Relaxed structures from a DFT study of the reaction H* + H* → H2(g) (recombinative desorption) at two bonded surface atoms (Al-H and N-H) on otherwise clean AlN(10-10)

They can include metastable forms and reference structures, such as a clean host or a free molecule. Learned potentials proposed many of the starting structures, and made any amorphous part.

A slab (Al48H18N48), relaxed in r2SCAN+rVV10 with the first 48 atoms held:
114
Lattice="12.4152 0 0 0 9.9456 0 0 0 22.5" pbc="T T F"
H 0 4.48 6
H 3.104 4.48 6
H 6.208 4.48 6
H 9.311 4.48 6
H 0 9.453 6
H 3.104 9.453 6
H 6.208 9.453 6
H 9.311 9.453 6
H 0 2.213 6.542
H 3.104 2.213 6.542
H 6.208 2.213 6.542
H 9.311 2.213 6.542
H 0 7.186 6.542
H 3.104 7.186 6.542
H 6.208 7.186 6.542
H 9.311 7.186 6.542
Al 0 0 7.501
Al 3.104 0 7.501
Al 6.208 0 7.501
Al 9.311 0 7.501
N 0 1.898 7.501
N 3.104 1.898 7.501
N 6.208 1.898 7.501
N 9.311 1.898 7.501
Al 0 4.973 7.501
Al 3.104 4.973 7.501
Al 6.208 4.973 7.501
Al 9.311 4.973 7.501
N 0 6.871 7.501
N 3.104 6.871 7.501
N 6.208 6.871 7.501
N 9.311 6.871 7.501
Al 1.552 2.486 8.397
Al 4.656 2.486 8.397
Al 7.76 2.486 8.397
Al 10.863 2.486 8.397
N 1.552 4.385 8.397
N 4.656 4.385 8.397
N 7.76 4.385 8.397
N 10.863 4.385 8.397
Al 1.552 7.459 8.397
Al 4.656 7.459 8.397
Al 7.76 7.459 8.397
Al 10.863 7.459 8.397
N 1.552 9.357 8.397
N 4.656 9.357 8.397
N 7.76 9.357 8.397
N 10.863 9.357 8.397
N 1.558 1.882 10.181
N 4.656 1.874 10.17
N 7.753 1.882 10.181
N 10.863 1.878 10.181
Al 1.552 4.932 10.195
Al 4.656 4.941 10.186
Al 7.759 4.932 10.195
Al 10.863 4.935 10.2
N 1.553 6.843 10.178
N 4.656 6.849 10.178
N 7.759 6.843 10.179
N 10.863 6.846 10.179
Al 1.551 9.918 10.194
Al 4.656 9.915 10.194
Al 7.761 9.918 10.194
Al 10.863 9.912 10.197
Al 0 7.455 11.047
Al 3.101 7.463 11.038
Al 6.211 7.463 11.038
Al 9.311 7.455 11.047
Al 0.005 2.48 11.051
Al 3.123 2.467 11.073
Al 6.188 2.467 11.073
Al 9.307 2.48 11.051
N 0.003 4.366 11.093
N 3.117 4.362 11.09
N 6.194 4.362 11.09
N 9.308 4.366 11.093
N 0 9.339 11.085
N 3.101 9.342 11.08
N 6.211 9.342 11.08
N 9.311 9.34 11.085
N 0.002 1.855 12.888
N 3.118 1.873 12.878
N 6.193 1.873 12.879
N 9.309 1.856 12.888
Al 3.065 4.92 12.907
Al 6.246 4.92 12.907
N 0.003 6.822 12.883
N 3.106 6.815 12.879
N 6.206 6.815 12.879
N 9.309 6.822 12.883
Al 3.098 9.924 12.949
Al 6.213 9.924 12.949
Al 0.001 4.921 12.968
Al 9.311 4.921 12.967
Al 0 9.9 12.958
Al 9.311 9.9 12.958
Al 1.568 2.579 13.533
Al 7.744 2.58 13.533
Al 10.863 2.591 13.53
Al 1.554 7.571 13.522
Al 4.656 7.596 13.479
Al 7.757 7.57 13.522
Al 10.863 7.564 13.526
N 1.558 4.337 13.736
N 4.656 4.338 13.725
N 7.753 4.338 13.736
N 10.863 4.34 13.734
N 1.554 9.317 13.718
N 4.656 9.328 13.686
N 7.757 9.316 13.718
N 10.863 9.313 13.723
Al 4.656 2.412 13.852
H 4.656 4.608 14.71
H 4.658 2.09 15.412
